Relaxed structures from a DFT study of randomly placed N atoms on C sites in TiC (Fm-3m); 5.8 per 100 lattice sites, or 12% of the C sites

They can include metastable forms, forms that only their symmetry keeps from distorting, and reference structures, such as a clean host or a free molecule. Many lattices were held, and may come from another functional. Learned potentials proposed many of the starting structures, and made any amorphous part.

A periodic cell (92 C, 12 N and 104 Ti atoms), relaxed in PBEsol with the lattice free:
208
Lattice="6.4279 -8.5685 6.4277 -10.719 -6.4307 0.0001 4.2857 -6.4271 -10.7141" pbc="T T T"
C -4.287 -15.004 -8.569
Ti -4.291 -12.859 -8.572
C -2.138 -12.861 -8.574
Ti -0.006 -12.855 -8.571
C -4.3 -10.716 -8.573
Ti -2.144 -10.714 -8.569
C -0.003 -10.714 -8.577
Ti 2.141 -10.711 -8.568
C -2.138 -8.568 -8.574
Ti -0.002 -8.566 -8.57
C 2.139 -8.567 -8.583
Ti 4.286 -8.572 -8.57
Ti 2.139 -6.43 -8.568
C 4.279 -6.42 -8.573
Ti -2.147 -17.146 -6.428
C -0.012 -17.147 -6.426
Ti -4.286 -15 -6.427
N -2.146 -15.011 -6.43
Ti -0.006 -14.998 -6.428
C 2.142 -14.999 -6.437
C -4.291 -12.859 -6.43
Ti -2.145 -12.862 -6.426
C -0.006 -12.862 -6.437
Ti 2.141 -12.856 -6.426
C 4.295 -12.862 -6.448
Ti 6.43 -12.856 -6.427
N -6.432 -10.718 -6.441
Ti -4.293 -10.714 -6.428
C -2.153 -10.72 -6.429
Ti -0.004 -10.714 -6.428
C 2.142 -10.712 -6.432
Ti 4.284 -10.71 -6.428
C 6.439 -10.716 -6.43
C -4.293 -8.575 -6.427
Ti -2.145 -8.573 -6.428
C -0.002 -8.566 -6.432
Ti 2.143 -8.571 -6.428
C 4.292 -8.566 -6.434
Ti -0.002 -6.428 -6.437
C 2.141 -6.423 -6.428
Ti 4.286 -6.423 -6.429
Ti 2.146 -4.284 -6.428
N -0.012 -19.286 -4.285
Ti 2.136 -19.285 -4.288
C -2.143 -17.151 -4.295
Ti -0.004 -17.149 -4.286
C 2.138 -17.147 -4.289
Ti 4.282 -17.141 -4.286
C 6.434 -17.142 -4.292
C -4.286 -15.002 -4.292
Ti -2.146 -14.998 -4.288
C -0.005 -15.005 -4.292
Ti 2.141 -14.997 -4.285
C 4.29 -15.001 -4.294
Ti 6.425 -14.999 -4.281
C 8.569 -14.995 -4.293
Ti -4.291 -12.857 -4.283
C -2.148 -12.862 -4.292
Ti -0.003 -12.857 -4.288
C 2.144 -12.856 -4.291
Ti 4.284 -12.855 -4.288
C 6.44 -12.862 -4.29
Ti 8.568 -12.855 -4.283
Ti -6.434 -10.714 -4.292
C -4.295 -10.713 -4.289
Ti -2.145 -10.713 -4.287
C -0.005 -10.71 -4.279
Ti 2.141 -10.714 -4.287
C 4.285 -10.714 -4.289
Ti 6.426 -10.713 -4.285
C -6.433 -8.575 -4.289
Ti -4.291 -8.571 -4.287
C -2.145 -8.565 -4.278
Ti -0.002 -8.573 -4.289
C 2.141 -8.564 -4.281
Ti 4.285 -8.57 -4.287
C -4.281 -6.425 -4.272
Ti -2.148 -6.429 -4.286
C -0.004 -6.428 -4.268
Ti 2.145 -6.428 -4.284
C 4.277 -6.423 -4.286
Ti -0.002 -4.283 -4.29
C 2.146 -4.29 -4.287
C 8.575 -12.86 -2.154
Ti -0.001 -6.425 -2.162
Ti -0.004 -19.285 -2.142
C -0.005 -17.151 -2.145
Ti -2.148 -17.139 -2.141
Ti 2.14 -17.139 -2.143
Ti -4.29 -15 -2.142
C -2.147 -15.001 -2.149
Ti -0.003 -14.996 -2.142
C 2.146 -14.997 -2.143
Ti 4.287 -14.998 -2.144
N 6.427 -14.999 -2.144
C -4.301 -12.854 -2.141
Ti -2.15 -12.855 -2.143
Ti 2.14 -12.854 -2.145
C 4.292 -12.858 -2.144
Ti 6.424 -12.86 -2.142
C -0.003 -12.847 -2.137
C -6.44 -10.718 -2.145
Ti -4.292 -10.715 -2.141
C -2.143 -10.703 -2.138
Ti -0.005 -10.717 -2.144
C 2.134 -10.704 -2.136
Ti 4.285 -10.712 -2.143
C 6.426 -10.718 -2.142
C -8.585 -8.58 -2.139
Ti -6.435 -8.572 -2.142
C -4.284 -8.56 -2.134
Ti -2.15 -8.562 -2.147
C -0.004 -8.557 -2.127
Ti 2.144 -8.565 -2.147
C 4.276 -8.563 -2.14
C -6.419 -6.428 -2.138
Ti -4.292 -6.429 -2.146
N -2.133 -6.416 -2.13
N 2.118 -6.425 -2.135
Ti 4.282 -6.426 -2.141
Ti -2.147 -4.288 -2.143
C -0.007 -4.297 -2.138
Ti 2.144 -4.289 -2.143
Ti -0.002 -2.141 -2.142
C -2.144 -17.148 -0.002
Ti -0.005 -17.141 0
C -4.295 -14.999 0.002
Ti -2.148 -14.997 -0.002
C -0.001 -14.994 0
Ti 2.139 -14.995 -0.003
C 4.289 -14.995 0.007
Ti -4.294 -12.854 -0.001
Ti -0.004 -12.85 -0.003
Ti 4.285 -12.854 -0.002
C 6.433 -12.86 -0.004
C -2.145 -12.847 0.001
C 2.136 -12.847 0.003
Ti -6.432 -10.714 -0.002
C -4.284 -10.705 0.001
Ti -2.144 -10.715 -0.002
N -0.004 -10.689 0.005
Ti 2.137 -10.713 -0.005
C 4.276 -10.709 0.009
Ti 6.426 -10.71 -0.004
Ti -8.575 -8.573 -0.002
C -6.427 -8.568 0.006
Ti -4.293 -8.566 0
C -2.135 -8.557 0
Ti -0.001 -8.568 -0.013
C 2.124 -8.564 0.001
Ti 4.285 -8.57 0.001
Ti -10.715 -6.428 0
C -8.574 -6.43 0
Ti -6.428 -6.43 0.001
N -4.266 -6.429 -0.006
Ti -2.147 -6.427 0.013
N -0.012 -6.444 -0.006
Ti 2.143 -6.425 0
C 4.268 -6.426 0.007
C -6.433 -4.293 -0.001
Ti -4.291 -4.292 0.002
C -2.142 -4.295 -0.009
Ti -0.001 -4.291 0.001
C 2.137 -4.296 -0.004
Ti -2.142 -2.143 -0.002
C -0.006 -2.147 -0.005
Ti -2.148 -17.139 2.143
Ti -4.292 -14.999 2.14
C -2.146 -14.998 2.144
Ti -0.007 -14.995 2.14
Ti -2.147 -12.857 2.141
Ti 2.139 -12.855 2.14
C -0.005 -12.842 2.141
Ti -4.291 -10.714 2.141
C -2.136 -10.707 2.136
Ti -0.005 -10.715 2.145
C 2.136 -10.706 2.145
Ti 4.286 -10.711 2.145
Ti -6.43 -8.572 2.148
C -4.285 -8.568 2.144
Ti -2.137 -8.573 2.145
N -0.002 -8.57 2.129
Ti 2.133 -8.57 2.144
C -2.136 -6.43 2.122
C 2.136 -6.433 2.137
Ti 4.288 -6.428 2.147
C -0.001 -4.297 2.136
Ti 2.144 -4.284 2.143
C -4.299 -12.855 2.155
C 4.284 -12.851 2.154
C -6.432 -10.718 2.153
C 6.419 -10.714 2.152
C 4.275 -8.568 2.155
Ti 0 -6.424 2.15
C -4.303 -14.998 4.293
Ti -2.144 -15.002 4.284
Ti -4.285 -12.858 4.284
C -2.159 -12.857 4.29
Ti -0.005 -12.856 4.286
C 2.15 -12.856 4.291
Ti -2.144 -10.714 4.288
C 0.006 -10.709 4.273
Ti 2.144 -10.712 4.288
N 4.284 -10.712 4.286
Ti -0.004 -8.571 4.282
C 2.147 -8.572 4.283
Ti 4.286 -8.568 4.284
N 4.289 -6.43 4.289

A periodic cell (92 C, 12 N and 104 Ti atoms), relaxed in PBEsol with the lattice free:
208
Lattice="-10.7169 -0.0004 -6.4318 -4.2857 8.5733 8.5742 4.2861 8.5732 -8.5739" pbc="T T T"
C -6.434 8.571 -12.863
Ti -4.286 8.575 -12.862
C -6.445 6.413 -10.719
Ti -4.289 6.434 -10.718
Ti -6.429 8.576 -10.718
C -4.29 8.569 -10.717
Ti -2.144 8.576 -10.717
C 0.003 8.564 -10.72
Ti -8.57 10.719 -10.721
C -6.436 10.715 -10.72
Ti -4.288 10.719 -10.718
Ti -8.573 4.284 -8.579
C -6.44 4.277 -8.587
C -8.59 6.421 -8.585
Ti -6.426 6.433 -8.575
C -4.289 6.421 -8.574
Ti -2.145 6.43 -8.574
Ti -8.577 8.578 -8.577
C -6.44 8.568 -8.575
Ti -4.289 8.573 -8.575
C -2.143 8.576 -8.565
Ti 0 8.576 -8.573
C 2.142 8.568 -8.574
C -8.589 10.709 -8.576
Ti -6.431 10.718 -8.576
C -4.284 10.718 -8.566
Ti -2.145 10.718 -8.57
Ti -8.572 12.86 -8.579
C -6.433 12.861 -8.573
Ti -8.573 2.144 -6.428
C -6.423 2.144 -6.445
C -8.577 4.286 -6.449
Ti -6.428 4.286 -6.429
C -4.277 4.28 -6.436
Ti -2.141 4.285 -6.435
Ti -8.572 6.428 -6.431
C -6.427 6.427 -6.435
Ti -4.287 6.428 -6.429
C -2.133 6.434 -6.426
Ti -0.001 6.435 -6.437
C 2.131 6.416 -6.424
C -8.579 8.572 -6.437
Ti -6.431 8.575 -6.432
C -4.279 8.578 -6.428
Ti -2.144 8.578 -6.434
C -0.006 8.562 -6.417
Ti 2.145 8.578 -6.431
Ti -8.572 10.718 -6.432
C -6.425 10.717 -6.427
Ti -4.282 10.716 -6.432
N -2.143 10.72 -6.41
Ti -0.004 10.719 -6.432
C 2.134 10.714 -6.43
C -8.577 12.858 -6.428
Ti -6.431 12.857 -6.431
C -4.276 12.86 -6.419
Ti -2.142 12.86 -6.428
Ti -8.573 15.003 -6.431
C -6.422 15.003 -6.425
Ti -10.717 2.145 -4.288
C -8.571 2.144 -4.291
Ti -6.426 2.145 -4.285
C -4.273 2.137 -4.295
C -10.72 4.29 -4.302
Ti -8.572 4.286 -4.289
C -6.424 4.284 -4.29
Ti -4.29 4.284 -4.285
C -2.112 4.287 -4.288
Ti -0.032 4.287 -4.291
N 2.122 4.279 -4.289
Ti -10.715 6.428 -4.287
C -8.574 6.431 -4.29
Ti -6.428 6.428 -4.287
C -4.273 6.428 -4.288
Ti -2.143 6.433 -4.288
N 0.003 6.4 -4.282
Ti 2.142 6.431 -4.288
C -10.719 8.581 -4.295
Ti -8.573 8.57 -4.289
C -6.426 8.576 -4.287
Ti -4.29 8.571 -4.286
C -2.131 8.584 -4.283
Ti 0.003 8.578 -4.289
C 2.128 8.556 -4.284
Ti -10.713 10.716 -4.285
C -8.579 10.718 -4.277
Ti -6.431 10.715 -4.288
C -4.27 10.726 -4.281
Ti -2.143 10.71 -4.283
C -0.017 10.703 -4.282
C -10.731 12.851 -4.279
Ti -8.572 12.86 -4.289
C -6.418 12.862 -4.282
Ti -4.284 12.858 -4.282
N -2.147 12.853 -4.284
Ti -0.004 12.862 -4.287
C 2.132 12.861 -4.288
Ti -10.711 15.005 -4.287
C -8.569 15 -4.284
Ti -6.425 15.001 -4.285
N -4.275 14.997 -4.284
C -2.132 2.147 -2.151
N 0.004 4.301 -2.179
N -0.006 8.557 -2.152
N -2.138 10.715 -2.158
C -2.146 14.988 -2.151
C -6.425 2.143 -2.137
Ti -4.289 2.145 -2.145
Ti -0.002 2.139 -2.14
Ti -10.719 4.287 -2.147
C -8.573 4.289 -2.144
Ti -6.431 4.283 -2.143
C -4.274 4.287 -2.146
Ti -2.143 4.283 -2.139
C -10.72 6.441 -2.147
Ti -8.575 6.426 -2.143
C -6.426 6.431 -2.141
Ti -4.29 6.425 -2.144
C -2.127 6.442 -2.15
Ti -0.002 6.433 -2.134
Ti -10.715 8.575 -2.147
C -8.579 8.587 -2.141
Ti -6.429 8.573 -2.144
C -4.273 8.583 -2.142
Ti -2.146 8.571 -2.141
N -10.733 10.725 -2.144
Ti -8.571 10.716 -2.147
C -6.432 10.718 -2.138
Ti -4.285 10.714 -2.142
Ti 0.003 10.72 -2.143
C -8.588 12.848 -2.138
C -0.012 12.846 -2.145
Ti -10.71 12.862 -2.146
Ti -6.431 12.859 -2.143
C -4.276 12.856 -2.138
Ti -2.142 12.864 -2.141
C -6.425 14.998 -2.143
Ti -4.287 15.005 -2.147
Ti 0.002 15.004 -2.145
Ti 0.001 -0.001 0
C -4.29 2.139 0.006
Ti -2.144 2.144 0.001
C 0.002 2.152 -0.018
Ti -8.574 4.288 -0.003
C -6.428 4.283 0.014
Ti -4.289 4.287 0.001
C -2.137 4.289 -0.008
Ti 0.001 4.283 -0.001
C -12.862 6.433 -0.002
Ti -10.714 6.428 -0.003
C -8.573 6.437 0.006
Ti -6.432 6.43 -0.001
C -4.287 6.434 0.001
Ti -2.144 6.427 0.001
C 0 6.431 -0.023
Ti -12.861 8.571 -0.002
C -10.714 8.587 -0.007
Ti -8.573 8.576 -0.001
C -6.433 8.579 0.001
Ti -4.287 8.57 -0.001
C -2.14 8.585 -0.012
Ti 0.001 8.577 -0.005
C -12.859 10.729 -0.017
Ti -10.712 10.714 0
N -8.579 10.717 -0.005
Ti -6.436 10.716 -0.002
C -4.286 10.726 0.009
Ti -2.143 10.718 -0.01
C -0.008 10.711 -0.004
Ti -8.574 12.855 0.001
C -6.427 12.855 0.006
Ti -4.285 12.86 0.003
C -2.149 12.854 0.002
Ti 0.002 12.861 -0.002
C -4.286 14.993 0.011
Ti -2.142 15.005 0.002
C -0.003 15.001 0
Ti -2.141 4.286 2.145
Ti -8.573 6.429 2.15
Ti -4.285 6.431 2.145
C -2.146 6.436 2.141
C -12.858 8.576 2.141
Ti -10.717 8.573 2.144
C -8.569 8.573 2.144
Ti -6.428 8.573 2.145
C -4.285 8.592 2.148
Ti -2.141 8.572 2.142
Ti -8.574 10.717 2.144
C -6.422 10.72 2.142
Ti -4.287 10.71 2.138
C -2.148 10.727 2.148
Ti -2.141 12.859 2.146
C -4.297 4.281 2.15
C -6.432 6.42 2.155
N -4.283 12.862 2.177
Ti -6.426 6.431 4.29
C -4.297 6.438 4.288
Ti -2.143 6.428 4.285
C -10.706 8.568 4.288
Ti -8.573 8.569 4.29
C -6.423 8.568 4.287
Ti -4.285 8.573 4.287
C -2.147 8.599 4.284
Ti -6.429 10.711 4.29
Ti -2.141 10.71 4.284
N -4.272 10.752 4.284
Ti -6.428 8.574 6.432
C -4.284 8.59 6.423

A periodic cell (92 C, 12 N and 104 Ti atoms), relaxed in PBEsol with the lattice free:
208
Lattice="-0.0002 -8.5762 8.5777 -4.2902 8.5711 8.5726 -12.8584 -2.1399 -2.14" pbc="T T T"
C -12.855 -2.14 -0.002
Ti -10.719 -2.139 0.004
C -8.565 -2.139 0.003
Ti -6.432 -2.141 0.003
Ti -8.576 0.001 0.001
Ti -4.285 0.002 0.004
C -12.857 -4.288 2.146
C -8.568 -4.288 2.138
Ti -12.858 -2.139 2.149
C -10.715 -2.132 2.148
Ti -8.574 -2.141 2.146
C -6.433 -2.139 2.141
Ti -4.287 -2.144 2.145
C -2.138 -2.149 2.143
C -12.852 0.008 2.141
Ti -10.718 0.007 2.149
C -8.572 0.011 2.132
Ti -6.429 0 2.139
C -4.294 0 2.131
Ti -2.143 0 2.146
C -14.992 2.145 2.148
Ti -12.855 2.144 2.147
C -6.442 2.139 2.139
Ti -4.288 2.145 2.145
Ti -10.716 -4.282 2.151
C -12.859 -6.433 4.293
Ti -10.714 -6.427 4.293
C -8.573 -6.43 4.293
Ti -6.432 -6.429 4.291
Ti -12.86 -4.285 4.293
C -10.715 -4.286 4.301
Ti -8.574 -4.287 4.292
C -6.431 -4.283 4.29
Ti -4.288 -4.288 4.289
C -2.139 -4.289 4.282
C -12.86 -2.143 4.298
Ti -10.717 -2.143 4.291
C -8.569 -2.144 4.296
Ti -6.43 -2.145 4.293
C -4.294 -2.145 4.293
Ti -2.143 -2.144 4.289
Ti -12.861 0.002 4.29
C -10.715 0.008 4.285
Ti -8.574 0.001 4.291
C -6.431 -0.001 4.288
Ti -4.288 -0.001 4.287
C -2.144 0 4.286
Ti -15.003 2.145 4.29
C -12.853 2.145 4.291
Ti -10.718 2.145 4.285
C -8.575 2.144 4.282
Ti -6.429 2.144 4.295
C -4.295 2.143 4.29
Ti -2.143 2.143 4.289
C -15.004 4.287 4.29
Ti -12.86 4.288 4.29
C -10.718 4.283 4.285
Ti -8.575 4.287 4.289
C -6.434 4.279 4.292
Ti -4.285 4.286 4.288
N -12.86 -8.573 6.436
Ti -10.722 -8.577 6.431
C -8.567 -8.569 6.445
Ti -6.434 -8.572 6.435
Ti -12.865 -6.436 6.432
Ti -8.573 -6.431 6.44
C -6.434 -6.434 6.444
Ti -4.288 -6.438 6.434
C -2.149 -6.436 6.439
Ti -0.002 -6.433 6.437
C -12.853 -4.289 6.445
Ti -10.719 -4.285 6.442
C -8.572 -4.289 6.444
Ti -6.429 -4.282 6.432
C -4.295 -4.291 6.433
Ti -2.146 -4.289 6.432
C -14.998 -2.144 6.441
Ti -12.86 -2.144 6.441
C -10.713 -2.147 6.446
Ti -8.569 -2.143 6.434
N -6.434 -2.138 6.432
Ti -4.292 -2.148 6.432
C -2.15 -2.146 6.434
Ti -15.004 0.002 6.434
C -12.856 0.001 6.444
Ti -10.718 0 6.434
C -8.565 -0.002 6.431
Ti -6.432 -0.002 6.432
C -4.3 -0.001 6.433
Ti -2.144 -0.002 6.432
C -15.001 2.146 6.444
Ti -12.859 2.143 6.44
C -10.715 2.147 6.435
Ti -8.571 2.143 6.432
N -6.436 2.133 6.428
Ti -4.292 2.142 6.433
C -2.152 2.142 6.43
Ti -15.007 4.287 6.434
C -12.854 4.285 6.441
Ti -10.72 4.284 6.437
C -8.577 4.286 6.436
Ti -6.433 4.281 6.431
C -4.295 4.281 6.438
C -10.716 6.433 6.438
C -6.44 6.426 6.431
Ti -4.291 6.429 6.431
C -10.714 -6.431 6.451
Ti -12.863 -8.576 8.576
C -10.706 -8.559 8.577
N -6.435 -8.577 8.574
C -2.156 -8.574 8.574
Ti -0.001 -8.57 8.578
C -12.839 -6.425 8.578
Ti -10.726 -6.439 8.569
N -8.582 -6.431 8.585
Ti -6.426 -6.431 8.579
C -4.3 -6.443 8.575
Ti -2.14 -6.431 8.576
C -14.987 -4.281 8.579
Ti -12.859 -4.288 8.579
N -10.715 -4.295 8.584
Ti -8.572 -4.289 8.579
C -6.444 -4.297 8.574
Ti -4.289 -4.287 8.578
C -2.14 -4.296 8.577
C -8.582 -2.157 8.574
Ti -15 -2.145 8.578
N -12.85 -2.141 8.578
Ti -10.713 -2.141 8.58
Ti -6.43 -2.147 8.573
C -4.295 -2.149 8.572
Ti -2.144 -2.145 8.575
C -14.994 0.007 8.579
Ti -12.857 0 8.577
C -10.727 -0.003 8.578
Ti -8.572 -0.003 8.578
C -6.436 -0.004 8.568
Ti -4.288 -0.001 8.577
Ti -15.004 2.147 8.578
N -12.861 2.139 8.575
Ti -10.717 2.14 8.575
C -8.586 2.145 8.57
Ti -6.432 2.141 8.571
C -4.296 2.146 8.575
C -14.995 4.28 8.577
Ti -12.864 4.289 8.577
N -10.726 4.29 8.575
Ti -8.582 4.281 8.575
C -6.439 4.281 8.574
Ti -4.291 4.285 8.579
C -8.591 6.434 8.571
Ti -6.431 6.427 8.573
C -4.292 6.429 8.578
N -10.709 -6.425 10.712
Ti -8.573 -6.432 10.719
C -2.138 -6.432 10.716
Ti -15.004 -4.288 10.724
C -12.849 -4.289 10.714
Ti -10.716 -4.288 10.722
C -8.582 -4.296 10.715
Ti -6.427 -4.288 10.722
C -4.287 -4.29 10.72
Ti -2.144 -4.291 10.721
C -10.72 -2.154 10.712
C -14.998 -2.144 10.718
Ti -12.862 -2.143 10.717
Ti -8.572 -2.143 10.723
C -6.433 -2.147 10.714
Ti -4.287 -2.145 10.72
Ti -15.005 0.002 10.72
C -12.86 -0.001 10.715
Ti -10.716 -0.002 10.722
C -8.576 -0.003 10.727
Ti -6.431 -0.003 10.72
C -4.28 0.005 10.721
C -15.003 2.143 10.712
Ti -12.861 2.144 10.717
C -10.724 2.146 10.711
Ti -8.575 2.139 10.719
C -6.428 2.144 10.712
Ti -4.292 2.145 10.719
Ti -10.718 4.284 10.711
C -8.577 4.285 10.712
Ti -6.429 4.285 10.718
N -4.276 4.284 10.717
Ti -4.289 6.424 10.717
Ti -15.006 -2.146 12.865
C -12.861 -2.145 12.86
Ti -10.721 -2.146 12.867
C -8.578 -2.144 12.868
Ti -6.431 -2.146 12.864
C -4.287 -2.145 12.865
C -15.009 0.001 12.875
Ti -12.863 0 12.864
C -10.718 -0.004 12.877
Ti -8.577 -0.002 12.868
C -6.437 -0.004 12.868
Ti -4.289 -0.003 12.861
C -8.581 2.136 12.869
Ti -6.432 2.14 12.861
C -4.289 2.144 12.863
Ti -4.29 4.283 12.856
C -15.009 -2.137 15.012
Ti -12.865 -2.146 15.007
Ti -8.577 -2.14 15.009
N -8.587 -0.004 15.016
Ti -6.44 -0.007 15.006
C -4.298 0 15.011
